Relaxed structures: Fm-3m TiN(100) on P43212 SiO2(001)

13 cells of TiN(100) on 2 of SiO2(001), with [05-1] along [110]; the film is strained by −1.5% and −1.5% in the plane and +0.7% along its normal. The learned potential PET-MAD placed the film on the substrate, for up to three pairs of terminations. DFT then relaxed up to 6 Å on each side of the interface, with the rest of the substrate held and the rest of the film rigid, and the same atoms of each slab alone.

The interface (78 N, 108 O, 54 Si and 78 Ti atoms), relaxed in r2SCAN+rVV10:
318
Lattice="7.5179 7.5179 0 -7.5179 7.5179 0 0 0 44.8" pbc="T T F"
O -2.143 6.281 6.759
O 5.375 6.281 6.759
O 0.592 6.908 7.135
O 0.592 14.426 7.135
Si -1.064 6.85 7.673
Si 6.454 6.85 7.673
Si -5.604 6.713 7.943
Si 1.913 6.713 7.943
O 0.964 2.485 8.162
O -1.304 8.423 8.205
O 6.214 8.423 8.205
O 0.964 10.003 8.162
O -5.109 5.284 8.365
O 2.409 5.284 8.365
O -4.715 7.922 8.404
O 2.803 7.922 8.404
Si -0.501 2.239 8.498
Si -0.501 9.757 8.498
O -0.754 6.007 9.087
O -0.754 13.525 9.087
O -1.437 3.348 9.162
O -1.437 10.866 9.162
O -4.314 10.447 9.378
O 3.203 10.447 9.378
Si 3.009 4.482 9.676
Si -4.644 8.919 9.709
Si 2.874 8.919 9.709
Si 3.009 12 9.676
Si -1.5 4.818 9.877
Si -1.5 12.335 9.877
O -3.079 5.111 10.087
O 4.439 5.111 10.087
O -3.362 8.394 10.536
O 4.156 8.394 10.536
O -5.969 8.615 10.6
O 1.549 8.615 10.6
O 1.934 4.715 10.848
O 1.934 12.232 10.848
O -0.709 4.719 11.289
O -0.709 12.237 11.289
O -0.89 0.901 11.412
O -0.891 8.418 11.412
Si 0.643 0.648 11.866
Si 0.752 5.071 11.888
Si 0.643 8.166 11.866
Si -2.452 8.415 11.851
Si 5.066 8.415 11.851
Si 0.752 12.588 11.888
O 0.88 6.628 12.291
O 0.88 14.146 12.291
O -2.817 7.082 12.668
O 4.701 7.082 12.668
O -2.735 9.73 12.742
O 4.783 9.73 12.742
O 1.024 1.547 13.137
O 1.024 9.065 13.137
O 0.942 4.195 13.212
O 0.942 11.713 13.212
O -2.878 4.649 13.589
O 4.639 4.649 13.589
Si 1.319 2.858 14.024
Si -3.117 3.117 14.014
Si -2.858 6.199 14.005
Si 4.659 6.199 14.005
Si 1.319 10.376 14.024
Si -3.117 10.635 14.014
O 2.869 2.878 14.439
O 2.869 10.396 14.439
O -4.195 6.575 14.816
O 3.323 6.575 14.816
O -1.547 6.494 14.891
O 5.971 6.494 14.891
O -2.212 2.735 15.286
O -2.212 10.253 15.286
O 0.436 2.817 15.361
O 0.436 10.334 15.361
O -6.628 6.638 15.738
O 0.89 6.638 15.738
Si -0.901 2.44 16.173
Si -5.078 6.617 16.153
Si 2.44 6.617 16.153
Si -0.642 6.876 16.163
Si 6.876 6.876 16.163
Si -0.9 9.958 16.173
O -0.88 0.89 16.588
O -0.88 8.408 16.588
O -4.783 5.306 17.04
O 2.735 5.306 17.04
O -4.701 7.954 16.965
O 2.817 7.954 16.965
O -1.024 5.971 17.435
O -1.024 13.489 17.435
O -0.942 3.323 17.51
O -0.942 10.841 17.51
O -4.639 10.387 17.887
O 2.879 10.387 17.887
Si -4.401 4.401 18.312
Si 3.117 4.401 18.312
Si -1.319 4.659 18.321
Si -4.659 8.837 18.302
Si 2.858 8.837 18.302
Si -1.319 12.177 18.321
O -2.869 4.639 18.737
O -2.869 12.157 18.737
O -3.323 8.46 19.114
O 4.195 8.46 19.114
O -5.971 8.542 19.189
O 1.547 8.542 19.189
O 2.212 4.783 19.584
O 2.212 12.301 19.584
O -0.436 4.701 19.659
O -0.436 12.219 19.659
O -0.89 8.398 20.035
O 6.628 8.398 20.035
Si -2.445 8.128 20.402
Si 5.078 8.218 20.436
Si 0.644 0.645 20.458
Si 0.909 5.104 20.452
Si 0.647 8.188 20.468
Si 0.903 12.58 20.496
O 4.806 6.675 20.833
O -6.626 6.629 20.903
O -2.711 6.59 20.863
O 0.88 6.649 20.859
O -3.023 9.073 21.561
O 4.694 9.22 21.648
O 1.076 1.611 21.666
O 1.043 9.092 21.728
O 1.104 4.301 21.83
O -2.974 11.686 21.772
O 0.962 11.697 21.843
Si 4.779 5.718 22.117
O -2.615 4.267 22.179
Si -2.794 5.859 22.299
Si 1.305 2.893 22.61
Si -3.184 10.293 22.587
Si 1.301 10.359 22.7
Si 4.449 10.341 22.801
O -4.33 6.078 22.907
O 3.455 6.265 22.947
O -1.314 13.356 22.858
O 2.863 10.393 23.137
O -1.666 6.569 23.199
O -4.696 10.324 23.175
O 0.932 6.858 23.706
O -2.136 10.068 23.749
O 0.283 3.006 23.811
O -0.606 0.628 23.864
Si 2.289 6.099 23.998
O 0.432 10.235 24.051
O -2.277 2.539 24.181
Si -5.073 6.539 24.234
Si -0.731 14.1 24.177
Si -0.589 6.709 24.405
O 0.908 13.67 24.391
Si -0.734 2.069 24.707
Si -0.98 9.894 24.903
O -0.858 8.151 25.157
O -0.594 5.415 25.318
O 2.567 5.391 25.322
O -4.199 7.275 25.263
O 5.804 6.203 25.353
Ti -0.431 5.051 27.208
Ti 5.389 6.158 27.228
Ti 0.084 2.135 27.297
N 1.283 3.851 27.348
Ti 2.483 5.58 27.334
Ti -3.931 7.34 27.337
N 3.637 7.335 27.335
N 3.046 10.22 27.339
Ti -1.553 10.782 27.335
N -1.615 3.311 27.383
N 4.228 4.418 27.368
N -5.069 5.574 27.357
N -2.196 6.19 27.401
N 0.749 6.769 27.382
Ti -1.017 7.912 27.423
N 6.513 7.904 27.433
N -5.669 8.497 27.361
N -2.76 9.065 27.351
N 0.198 9.628 27.42
N -0.393 12.51 27.406
Ti -3.32 4.445 27.507
Ti 1.901 8.482 27.516
Ti 4.765 9.061 27.49
Ti -4.489 10.216 27.466
Ti 1.326 11.366 27.512
Ti 0.728 14.263 27.516
N -0.43 5.023 29.427
N 2.469 5.584 29.44
N 5.359 6.166 29.436
N -3.905 7.34 29.445
N -4.482 10.226 29.448
N 0.147 2.13 29.466
Ti -1.546 3.299 29.504
Ti 1.281 3.868 29.485
N -3.316 4.443 29.48
Ti 4.219 4.439 29.496
Ti -5.05 5.611 29.519
Ti -2.154 6.185 29.5
Ti 0.722 6.727 29.497
Ti 3.644 7.288 29.505
N -1.006 7.905 29.465
Ti 6.51 7.91 29.51
Ti -5.657 8.51 29.501
N 1.893 8.472 29.48
Ti -2.741 9.06 29.487
N 4.779 9.062 29.472
Ti 0.13 9.641 29.518
Ti 3.049 10.214 29.526
N -1.59 10.79 29.472
N 1.309 11.376 29.484
Ti -0.459 12.523 29.517
N 0.725 14.269 29.487
Ti 0.147 2.127 31.599
N -1.584 3.283 31.632
N 1.304 3.861 31.621
Ti -3.318 4.438 31.574
N 4.199 4.437 31.624
Ti -0.424 5.017 31.596
N -5.053 5.596 31.636
Ti 2.465 5.588 31.573
N -2.163 6.173 31.627
Ti 5.353 6.169 31.6
N 0.729 6.746 31.628
Ti -3.902 7.332 31.586
N 3.622 7.322 31.627
Ti -1.007 7.904 31.572
N 6.51 7.905 31.636
N -5.634 8.487 31.629
Ti 1.889 8.477 31.579
N -2.742 9.063 31.628
Ti 4.777 9.063 31.573
N 0.15 9.639 31.637
Ti -4.48 10.223 31.564
N 3.045 10.219 31.64
Ti -1.587 10.795 31.592
Ti 1.311 11.376 31.584
N -0.429 12.532 31.637
Ti 0.73 14.27 31.573
N 0.151 2.123 33.714
Ti -1.585 3.28 33.748
Ti 1.306 3.858 33.748
N -3.319 4.436 33.714
Ti 4.198 4.437 33.748
N -0.427 5.014 33.714
Ti -5.055 5.593 33.748
N 2.464 5.592 33.714
Ti -2.163 6.172 33.748
N 5.356 6.17 33.714
Ti 0.728 6.75 33.748
N -3.897 7.327 33.714
Ti 3.619 7.328 33.748
N -1.006 7.905 33.714
Ti 6.511 7.907 33.748
Ti -5.633 8.485 33.748
N 1.886 8.484 33.714
Ti -2.742 9.063 33.748
N 4.777 9.062 33.714
Ti 0.15 9.641 33.748
N -4.475 10.219 33.714
Ti 3.041 10.22 33.748
N -1.584 10.797 33.714
N 1.308 11.375 33.714
Ti -0.429 12.533 33.748
N 0.729 14.267 33.714
Ti 0.147 2.122 35.833
Ti -3.322 4.435 35.833
Ti -0.431 5.013 35.833
Ti 2.461 5.591 35.833
Ti 5.352 6.17 35.833
Ti -3.901 7.326 35.833
Ti -1.009 7.905 35.833
Ti 1.882 8.483 35.833
Ti 4.774 9.061 35.833
Ti -4.479 10.218 35.833
Ti -1.587 10.796 35.833
Ti 1.304 11.374 35.833
Ti 0.726 14.266 35.833
N -1.585 3.278 35.855
N 1.306 3.857 35.855
N 4.198 4.435 35.855
N -5.055 5.592 35.855
N -2.164 6.17 35.855
N 0.728 6.748 35.855
N 3.619 7.326 35.855
N 6.511 7.905 35.855
N -5.634 8.483 35.855
N -2.742 9.061 35.855
N 0.149 9.64 35.855
N 3.041 10.218 35.855
N -0.429 12.531 35.855
Ti -1.585 3.278 37.851
Ti 1.307 3.856 37.851
Ti 4.198 4.434 37.851
Ti -5.055 5.591 37.851
Ti -2.163 6.169 37.851
Ti 0.728 6.747 37.851
Ti 3.62 7.326 37.851
Ti 6.511 7.904 37.851
Ti -5.633 8.482 37.851
Ti -2.742 9.061 37.851
Ti 0.15 9.639 37.851
Ti 3.041 10.217 37.851
Ti -0.428 12.53 37.851
N 0.151 2.123 38.051
N -3.319 4.436 38.051
N -0.427 5.015 38.051
N 2.464 5.593 38.051
N 5.356 6.171 38.051
N -3.897 7.328 38.051
N -1.006 7.906 38.051
N 1.886 8.484 38.051
N 4.777 9.063 38.051
N -4.476 10.219 38.051
N -1.584 10.798 38.051
N 1.307 11.376 38.051
N 0.729 14.267 38.051

The strained slab of Fm-3m TiN(100) alone (78 N and 78 Ti atoms), relaxed in r2SCAN+rVV10:
156
Lattice="7.5179 7.5179 0 -7.5179 7.5179 0 0 0 24" pbc="T T F"
N -1.573 3.282 6.644
N 1.319 3.861 6.644
N 4.21 4.439 6.644
N -5.043 5.596 6.644
N -2.151 6.174 6.644
N 0.74 6.752 6.644
N 3.632 7.33 6.644
N 6.523 7.909 6.644
N -5.621 8.487 6.644
N -2.73 9.065 6.644
N 0.162 9.643 6.644
N 3.053 10.222 6.644
N -0.416 12.535 6.644
Ti 0.162 2.126 6.829
Ti -3.308 4.439 6.828
Ti -0.416 5.017 6.828
Ti 2.475 5.596 6.829
Ti 5.367 6.174 6.828
Ti -3.886 7.33 6.828
Ti -0.995 7.909 6.828
Ti 1.897 8.487 6.829
Ti 4.788 9.065 6.829
Ti -4.464 10.222 6.828
Ti -1.573 10.8 6.828
Ti 1.319 11.379 6.828
Ti 0.74 14.27 6.829
N 0.162 2.126 8.809
Ti -1.573 3.283 8.848
Ti 1.319 3.861 8.848
N -3.308 4.439 8.809
Ti 4.21 4.439 8.848
N -0.416 5.017 8.809
Ti -5.043 5.596 8.848
N 2.475 5.596 8.809
Ti -2.151 6.174 8.848
N 5.367 6.174 8.809
Ti 0.74 6.752 8.848
N -3.886 7.33 8.809
Ti 3.632 7.331 8.848
N -0.994 7.909 8.809
Ti 6.523 7.909 8.848
Ti -5.621 8.487 8.848
N 1.897 8.487 8.809
Ti -2.729 9.065 8.848
N 4.788 9.065 8.809
Ti 0.162 9.644 8.848
N -4.464 10.222 8.809
Ti 3.054 10.222 8.848
N -1.573 10.8 8.809
N 1.319 11.379 8.809
Ti -0.416 12.535 8.848
N 0.74 14.27 8.809
Ti 0.163 2.126 10.905
Ti -3.307 4.439 10.905
Ti -0.416 5.017 10.905
Ti 2.476 5.596 10.905
Ti 5.367 6.174 10.905
Ti -3.886 7.331 10.905
Ti -0.994 7.909 10.905
Ti 1.897 8.487 10.905
Ti 4.789 9.065 10.905
Ti -4.464 10.222 10.905
Ti -1.573 10.8 10.905
Ti 1.319 11.379 10.905
Ti 0.741 14.27 10.905
N -1.573 3.282 10.974
N 1.319 3.861 10.974
N 4.21 4.439 10.973
N -5.042 5.596 10.973
N -2.151 6.174 10.974
N 0.741 6.752 10.973
N 3.632 7.331 10.974
N 6.524 7.909 10.973
N -5.621 8.487 10.974
N -2.729 9.066 10.973
N 0.162 9.644 10.974
N 3.054 10.222 10.974
N -0.416 12.535 10.973
N 0.163 2.126 13.049
N -3.307 4.439 13.049
N -0.415 5.017 13.049
N 2.476 5.595 13.049
N 5.368 6.174 13.049
N -3.885 7.33 13.049
N -0.994 7.909 13.049
N 1.898 8.487 13.049
N 4.79 9.065 13.049
N -4.463 10.222 13.049
N -1.572 10.8 13.049
N 1.32 11.378 13.049
N 0.741 14.27 13.049
Ti -1.573 3.283 13.083
Ti 1.318 3.861 13.083
Ti 4.21 4.44 13.083
Ti -5.043 5.596 13.083
Ti -2.151 6.175 13.083
Ti 0.74 6.753 13.083
Ti 3.632 7.331 13.083
Ti 6.523 7.91 13.083
Ti -5.621 8.488 13.083
Ti -2.73 9.066 13.083
Ti 0.162 9.645 13.083
Ti 3.053 10.223 13.083
Ti -0.416 12.536 13.083
Ti 0.16 2.125 15.168
N -1.573 3.281 15.19
N 1.318 3.86 15.19
Ti -3.31 4.438 15.168
N 4.21 4.438 15.19
Ti -0.419 5.016 15.168
N -5.043 5.595 15.19
Ti 2.473 5.594 15.168
N -2.152 6.173 15.19
Ti 5.364 6.173 15.168
N 0.74 6.751 15.19
Ti -3.889 7.329 15.168
N 3.631 7.33 15.19
Ti -0.997 7.908 15.168
N 6.523 7.908 15.19
N -5.622 8.486 15.19
Ti 1.895 8.486 15.168
N -2.73 9.064 15.19
Ti 4.786 9.064 15.168
N 0.162 9.643 15.19
Ti -4.467 10.221 15.168
N 3.053 10.221 15.19
Ti -1.575 10.799 15.168
Ti 1.316 11.377 15.168
N -0.417 12.534 15.19
Ti 0.738 14.269 15.168
Ti -1.573 3.281 17.186
Ti 1.319 3.859 17.186
Ti 4.21 4.437 17.186
Ti -5.043 5.594 17.186
Ti -2.151 6.172 17.186
Ti 0.74 6.75 17.186
Ti 3.632 7.329 17.186
Ti 6.523 7.907 17.186
Ti -5.621 8.485 17.186
Ti -2.729 9.064 17.186
Ti 0.162 9.642 17.186
Ti 3.054 10.22 17.186
Ti -0.416 12.534 17.186
N 0.163 2.126 17.386
N -3.307 4.439 17.386
N -0.415 5.018 17.386
N 2.476 5.596 17.386
N 5.368 6.174 17.386
N -3.885 7.331 17.386
N -0.994 7.909 17.386
N 1.898 8.488 17.386
N 4.789 9.066 17.386
N -4.464 10.222 17.386
N -1.572 10.801 17.386
N 1.32 11.379 17.386
N 0.741 14.271 17.386

The interface (78 N, 108 O, 54 Si and 78 Ti atoms), relaxed in r2SCAN+rVV10:
318
Lattice="7.5179 7.5179 0 -7.5179 7.5179 0 0 0 44.8" pbc="T T F"
O -2.156 2.46 6.557
O -2.156 9.978 6.557
O -6.11 6.568 6.863
O -3.191 6.55 6.878
O 1.408 6.568 6.863
O 4.327 6.55 6.878
Si -4.511 6.715 7.631
Si 3.007 6.715 7.631
Si -1.315 2.048 7.733
Si 0.092 6.738 7.684
Si -1.315 9.566 7.733
Si 0.092 14.256 7.684
O -0.519 0.648 7.961
O -0.519 8.166 7.961
O -4.811 8.188 8.325
O 2.707 8.188 8.325
O -0.588 5.551 8.439
O -0.588 13.069 8.439
O -4.839 5.613 8.836
O 2.679 5.613 8.836
O -0.892 2.971 8.977
O -0.892 10.489 8.977
O 2.98 3.033 9.422
O 2.98 10.551 9.422
Si -1.074 4.473 9.58
Si -1.074 11.991 9.58
Si -4.643 8.968 9.705
Si 2.875 8.968 9.705
Si -4.207 4.554 9.854
Si 3.311 4.554 9.854
O -2.593 4.738 10.011
O -2.593 12.256 10.011
O -3.285 8.482 10.457
O 4.233 8.482 10.457
O -5.935 8.623 10.614
O 1.582 8.623 10.614
O -0.058 4.637 10.805
O -0.058 12.155 10.805
O 2.582 4.826 11.282
O 2.582 12.344 11.282
O -0.881 8.379 11.398
O 6.636 8.379 11.398
Si -6.863 8.167 11.841
Si 0.655 8.167 11.841
Si -2.435 8.417 11.826
Si 5.082 8.417 11.826
Si 1.095 5.084 11.861
Si 1.095 12.602 11.861
O 0.88 6.628 12.263
O 0.88 14.146 12.263
O -2.817 7.082 12.64
O 4.701 7.082 12.64
O -2.735 9.73 12.714
O 4.783 9.73 12.714
O 1.024 1.547 13.109
O 1.024 9.065 13.109
O 0.942 4.195 13.184
O 0.942 11.713 13.184
O -2.878 4.649 13.561
O 4.639 4.649 13.561
Si 1.319 2.858 13.996
Si -3.117 3.117 13.986
Si -2.858 6.199 13.977
Si 4.659 6.199 13.977
Si 1.319 10.376 13.996
Si -3.117 10.635 13.986
O 2.869 2.878 14.411
O 2.869 10.396 14.411
O -4.195 6.575 14.788
O 3.323 6.575 14.788
O -1.547 6.494 14.863
O 5.971 6.494 14.863
O -2.212 2.735 15.258
O 0.436 2.817 15.333
O -2.212 10.253 15.258
O 0.436 10.334 15.333
O -6.628 6.638 15.71
O 0.89 6.638 15.71
Si -0.901 2.44 16.145
Si -5.078 6.617 16.125
Si 2.44 6.617 16.125
Si -0.642 6.876 16.135
Si 6.876 6.876 16.135
Si -0.9 9.958 16.145
O -0.88 0.89 16.56
O -0.88 8.408 16.56
O -4.701 7.954 16.937
O 2.817 7.954 16.937
O -4.783 5.306 17.012
O 2.735 5.306 17.012
O -1.024 5.971 17.407
O -1.024 13.489 17.407
O -0.942 3.323 17.482
O -0.942 10.841 17.482
O -4.639 10.387 17.859
O 2.879 10.387 17.859
Si -4.401 4.401 18.284
Si 3.117 4.401 18.284
Si -1.319 4.659 18.293
Si -4.659 8.837 18.274
Si 2.858 8.837 18.274
Si -1.319 12.177 18.293
O -2.869 4.639 18.709
O -2.869 12.157 18.709
O -3.323 8.46 19.086
O 4.195 8.46 19.086
O -5.971 8.542 19.161
O 1.547 8.542 19.161
O -0.436 4.701 19.631
O 2.212 4.783 19.556
O -0.436 12.219 19.631
O 2.212 12.301 19.556
O -0.89 8.398 20.007
O 6.628 8.398 20.007
Si 0.644 0.664 20.442
Si 0.907 5.086 20.442
Si 0.651 8.168 20.423
Si 5.077 8.623 20.424
Si -2.431 8.664 20.398
Si 0.902 12.602 20.448
O 0.86 6.635 20.856
O 4.78 10.148 20.909
O 0.859 14.158 20.859
O -2.597 10.155 20.991
O 4.636 7.527 21.542
O -3.048 7.652 21.469
O 1.191 9.099 21.601
O 1.046 1.623 21.674
O 1.063 4.272 21.83
O 0.989 11.73 21.806
O -3.333 5.146 21.933
O 4.374 4.916 22.005
Si -3.059 3.57 22.192
Si -3.005 10.869 22.383
Si 1.517 10.37 22.522
Si 1.463 2.888 22.583
Si -3.341 6.606 22.634
Si 4.394 6.386 22.661
O -4.467 10.355 22.894
O 3.1 10.487 22.861
O -1.724 3.568 23.071
O -4.922 6.872 23.126
O 2.879 6.679 23.276
O -1.907 10.519 23.508
O 5.491 6.298 23.833
O -2.279 6.893 23.796
O 6.263 8.657 23.895
O 0.736 10.104 23.884
O 0.651 2.889 23.984
O 0.304 6.978 23.991
Si -0.971 2.698 24.202
Si 1.691 6.278 24.249
Si -5.562 6.73 24.583
Si -0.714 10.259 24.595
Si 6.162 7.364 24.914
O 0.431 14.468 24.949
Si -1.128 7.07 24.985
O -1.021 8.791 25.329
O 1.926 5.338 25.447
O -1.545 3.148 25.593
O -4.449 6.377 25.589
O -0.526 11.506 25.57
Ti -1.816 3.06 27.439
Ti -0.119 11.687 27.433
Ti 1.678 5.336 27.503
Ti -1.229 5.966 27.509
N 0.523 7.101 27.547
Ti 5.177 7.653 27.513
N 3.972 9.397 27.527
N 1.074 9.962 27.549
N -0.632 1.305 27.596
N 2.816 3.596 27.567
N -0.052 4.217 27.597
N -2.983 4.768 27.569
Ti -4.147 6.489 27.567
N 3.415 6.513 27.566
N -2.434 7.668 27.597
N -5.308 8.248 27.567
Ti -0.684 8.83 27.624
N -1.865 10.528 27.647
N 1.609 12.828 27.608
N -1.239 13.417 27.612
Ti 1.073 2.468 27.709
Ti 4.537 4.758 27.706
Ti -7.018 7.06 27.682
Ti 2.245 8.238 27.697
Ti -3.581 9.383 27.727
Ti 2.799 11.122 27.696
N -1.817 3.041 29.64
N 1.653 5.353 29.641
N -1.241 5.927 29.648
Ti -0.691 1.303 29.702
N 1.066 2.457 29.679
Ti 2.791 3.635 29.724
Ti -0.105 4.213 29.7
Ti -2.955 4.78 29.699
N 4.539 4.766 29.684
N -4.139 6.49 29.66
Ti 3.403 6.519 29.703
N -7.032 7.079 29.678
Ti 0.487 7.058 29.685
Ti -2.394 7.631 29.706
N 5.125 7.658 29.657
Ti -5.293 8.211 29.723
N 2.232 8.241 29.663
N -0.665 8.804 29.667
N -3.564 9.389 29.692
Ti 4.004 9.389 29.702
Ti 1.046 9.976 29.707
Ti -1.804 10.546 29.732
N 2.81 11.121 29.668
N -0.091 11.7 29.656
Ti 1.625 12.847 29.717
Ti -1.239 13.439 29.71
N -0.666 1.299 31.833
Ti 1.067 2.458 31.777
Ti -1.823 3.033 31.799
N 2.802 3.612 31.841
N -0.087 4.192 31.828
N -2.976 4.766 31.831
Ti 4.537 4.766 31.777
Ti 1.652 5.347 31.791
Ti -1.241 5.923 31.782
Ti -4.138 6.494 31.79
N 3.384 6.502 31.831
Ti -7.025 7.079 31.777
N 0.493 7.079 31.826
N -2.4 7.655 31.834
Ti 5.12 7.662 31.792
N -5.293 8.233 31.839
Ti 2.23 8.239 31.77
Ti -0.662 8.814 31.775
Ti -3.562 9.391 31.788
N 3.966 9.395 31.828
N 1.069 9.971 31.833
N -1.821 10.549 31.843
Ti 2.807 11.125 31.768
Ti -0.085 11.699 31.813
N 1.647 12.858 31.836
N -1.242 13.439 31.839
N 1.069 2.453 33.917
N -1.823 3.032 33.917
N 4.539 4.767 33.917
N 1.647 5.345 33.917
N -1.244 5.923 33.917
N -4.136 6.502 33.917
N -7.027 7.08 33.917
N 5.117 7.658 33.917
N 2.225 8.236 33.917
N -0.666 8.815 33.917
N -3.557 9.393 33.917
N 2.804 11.128 33.917
N -0.088 11.706 33.917
Ti -0.665 1.296 33.95
Ti 2.805 3.609 33.95
Ti -0.087 4.187 33.95
Ti -2.978 4.765 33.95
Ti 3.383 6.5 33.95
Ti 0.492 7.079 33.95
Ti -2.4 7.657 33.95
Ti -5.291 8.235 33.95
Ti 3.961 9.392 33.95
Ti 1.07 9.97 33.95
Ti -1.822 10.548 33.95
Ti 1.648 12.861 33.95
Ti -1.243 13.44 33.95
Ti 1.068 2.45 36.036
Ti -1.824 3.028 36.036
Ti 4.538 4.763 36.036
Ti 1.646 5.341 36.036
Ti -1.245 5.92 36.036
Ti -4.137 6.498 36.036
Ti -7.028 7.076 36.036
Ti 5.116 7.655 36.036
Ti 2.225 8.233 36.036
Ti -0.667 8.811 36.036
Ti -3.558 9.389 36.036
Ti 2.803 11.124 36.036
Ti -0.089 11.703 36.036
N -0.667 1.295 36.058
N 2.803 3.608 36.058
N -0.088 4.187 36.058
N -2.98 4.765 36.058
N 3.381 6.5 36.058
N 0.49 7.078 36.058
N -2.402 7.657 36.058
N -5.293 8.235 36.058
N 3.96 9.391 36.058
N 1.068 9.97 36.058
N -1.823 10.548 36.058
N 1.647 12.861 36.058
N -1.245 13.439 36.058
Ti -0.667 1.296 38.054
Ti 2.802 3.609 38.054
Ti -0.089 4.187 38.054
Ti -2.981 4.766 38.054
Ti 3.381 6.5 38.054
Ti 0.489 7.079 38.054
Ti -2.402 7.657 38.054
Ti -5.294 8.235 38.054
Ti 3.959 9.392 38.054
Ti 1.068 9.97 38.054
Ti -1.824 10.549 38.054
Ti 1.646 12.862 38.054
Ti -1.246 13.44 38.054
N 1.07 2.453 38.253
N -1.822 3.031 38.253
N 4.539 4.766 38.253
N 1.648 5.345 38.253
N -1.244 5.923 38.253
N -4.135 6.501 38.253
N -7.027 7.08 38.253
N 5.118 7.658 38.253
N 2.226 8.236 38.253
N -0.665 8.815 38.253
N -3.557 9.393 38.253
N 2.804 11.128 38.253
N -0.087 11.706 38.253
